Relaxed point defects in WCu2Te2Se2 (Fmm2)

Each is one defect in a periodic cell, named by the atoms that it adds and removes. Nearby atoms may have rearranged, and its site needn't be the most stable one. Unless it was free, the lattice is the bulk crystal's, which may come from another functional.

One Cu vacancy (Cu17Se18Te18W9), relaxed in r2SCAN:
62
Lattice="0 0 -11.792 11.8611 0 5.896 0 -12.2098 -5.896" pbc="T T T"
Te 2.003 -12.144 -16.231
Se 3.945 -10.287 -13.189
Se 0.008 -10.063 -13.189
Se 0.004 -6.227 -13.193
W 3.95 -12.207 -11.807
Cu 1.977 -10.175 -11.787
Cu 5.914 -10.163 -11.792
W 0.004 -8.143 -11.807
Cu 1.978 -6.106 -11.793
Te 5.966 -12.206 -10.217
Te 9.935 -8.159 -10.248
Te 2.012 -8.139 -10.205
Te 5.898 -8.132 -10.206
Te 1.94 -4.065 -10.22
Te 5.965 -4.062 -10.224
Se 7.942 -10.296 -7.307
Se 4 -10.011 -7.299
Se 3.969 -6.179 -7.323
Se 0.009 -5.985 -7.303
Se 7.911 -5.987 -7.302
Se 7.903 -2.153 -7.302
Se 0.002 -2.147 -7.298
Se 3.949 -1.913 -7.297
W 3.98 -8.123 -5.953
W 7.913 -12.208 -5.918
Cu 9.9 -10.186 -5.896
Cu 5.963 -10.145 -5.928
Cu 1.995 -6.11 -5.911
Cu 5.936 -6.094 -5.91
Cu 9.886 -6.11 -5.906
W 0.004 -4.07 -5.919
W 7.907 -4.07 -5.918
Cu 1.975 -2.033 -5.897
Cu 5.929 -2.03 -5.906
Cu 9.878 -2.045 -5.91
Te 5.88 -12.19 -4.352
Te 1.95 -8.205 -4.439
Te 5.982 -8.124 -4.321
Te 9.849 -8.144 -4.321
Te 2.014 -4.075 -4.324
Te 5.894 -4.065 -4.326
Te 9.921 -4.075 -4.326
Te 1.942 -0.001 -4.309
Te 9.833 -0.015 -4.321
Se 11.815 -10.339 -1.403
Se 7.873 -10.053 -1.411
Se 7.905 -6.221 -1.404
Se 3.952 -5.993 -1.401
Se 3.945 -2.155 -1.407
Se 7.91 -1.919 -1.404
Cu 9.852 -10.204 -0.032
W 7.902 -8.142 -0.022
Cu 5.929 -6.103 -0.007
Cu 9.889 -6.111 -0.019
W 3.949 -4.07 -0.023
Cu 1.959 -2.03 -0.015
Cu 5.926 -2.029 -0.019
Cu 9.886 -2.037 -0.007
Te 9.849 -4.078 1.568
Te 9.917 -0.008 1.586
Se 11.846 -1.961 4.469
W 11.834 -0.017 5.839
